Relaxed point defects in Hf5Ge3 (P63/mcm)

Each is one defect in a periodic cell, named by the atoms that it adds and removes. Nearby atoms may have rearranged, and its site needn't be the most stable one. Unless it was free, the lattice is the bulk crystal's, which may come from another functional.

One Hf vacancy (Ge18Hf29), relaxed in r2SCAN:
47
Lattice="3.9798 -6.8932 5.5301 -7.9596 0 5.5301 -3.9798 -6.8932 -5.5301" pbc="T T T"
Hf -2.985 -8.623 -1.378
Ge -8.837 -6.896 -1.376
Hf -5.973 -6.896 -1.378
Hf -2.96 -5.15 -1.385
Ge -1.561 -2.67 -1.401
Ge -1.544 -11.087 -1.349
Hf -7.96 -9.191 0.023
Hf -7.952 -4.6 0
Hf 0 -4.587 0
Ge -2.414 -9.58 1.349
Ge 0.87 -6.906 1.349
Hf -1.001 -12.059 1.378
Ge -6.428 -11.1 1.401
Hf -4.98 -8.648 1.385
Hf -9.92 -6.882 1.385
Ge -7.072 -6.91 1.401
Hf -1.984 -6.89 1.378
Hf -4.974 -5.165 1.378
Ge -2.431 -4.205 1.376
Ge -6.406 -2.685 1.376
Hf -0.999 -1.725 1.378
Hf 0 -9.191 2.594
Hf -3.98 -11.483 2.765
Hf -7.964 -4.598 2.765
Hf 0.005 -4.598 2.765
Hf -3.98 -2.298 2.765
Hf -7.96 -9.191 2.936
Ge -1.532 -11.1 4.129
Hf -2.98 -8.648 4.145
Ge -0.887 -6.91 4.129
Hf 1.96 -6.882 4.145
Hf -6.959 -12.059 4.152
Ge -5.546 -9.58 4.181
Ge -8.83 -6.906 4.181
Hf -5.976 -6.89 4.152
Hf -2.986 -5.165 4.152
Ge -5.528 -4.205 4.154
Ge -1.554 -2.685 4.154
Hf -6.96 -1.725 4.152
Hf 0 -9.191 5.507
Hf -0.007 -4.6 5.53
Ge -6.416 -11.087 6.879
Hf -4.975 -8.623 6.908
Hf -1.986 -6.896 6.908
Ge 0.877 -6.896 6.906
Hf -4.999 -5.15 6.915
Ge -6.399 -2.67 6.931

One Ge vacancy (Ge17Hf30), relaxed in r2SCAN:
47
Lattice="3.9798 -6.8932 5.5301 -7.9596 0 5.5301 -3.9798 -6.8932 -5.5301" pbc="T T T"
Hf -5.936 -6.893 -1.463
Ge -1.545 -11.083 -1.405
Hf -2.984 -8.62 -1.381
Ge -8.855 -6.893 -1.372
Hf -2.984 -5.166 -1.381
Ge -1.545 -2.703 -1.405
Hf -3.986 -11.473 -0.002
Hf -7.934 -9.086 0.008
Hf -7.934 -4.7 0.008
Hf -3.986 -2.314 -0.002
Hf -1.007 -12.034 1.368
Ge -6.419 -11.07 1.381
Ge -2.464 -9.555 1.388
Hf -5.026 -8.532 1.392
Hf -10.066 -6.893 1.388
Hf -1.938 -6.893 1.379
Ge 0.898 -6.893 1.411
Hf -5.026 -5.254 1.392
Ge -2.464 -4.231 1.388
Ge -6.419 -2.717 1.381
Hf -1.007 -1.752 1.368
Hf -3.987 -11.485 2.77
Hf -0.005 -9.197 2.761
Hf -7.93 -9.093 2.763
Hf -7.93 -4.694 2.763
Hf -0.005 -4.59 2.761
Hf -3.987 -2.302 2.77
Hf -6.963 -12.033 4.132
Ge -1.549 -11.119 4.148
Ge -8.839 -6.893 4.13
Hf 1.999 -6.893 4.145
Ge -1.549 -2.667 4.148
Hf -6.963 -1.753 4.132
Ge -5.509 -9.577 4.172
Hf -2.959 -8.642 4.162
Hf -5.923 -6.893 4.231
Ge -0.878 -6.893 4.152
Hf -2.959 -5.144 4.162
Ge -5.509 -4.209 4.172
Hf -7.96 -9.184 5.527
Hf -7.96 -4.602 5.527
Ge -6.397 -11.104 6.906
Hf -4.982 -8.65 6.917
Hf -1.991 -6.893 6.91
Ge 0.877 -6.893 6.883
Hf -4.982 -5.137 6.917
Ge -6.397 -2.683 6.906
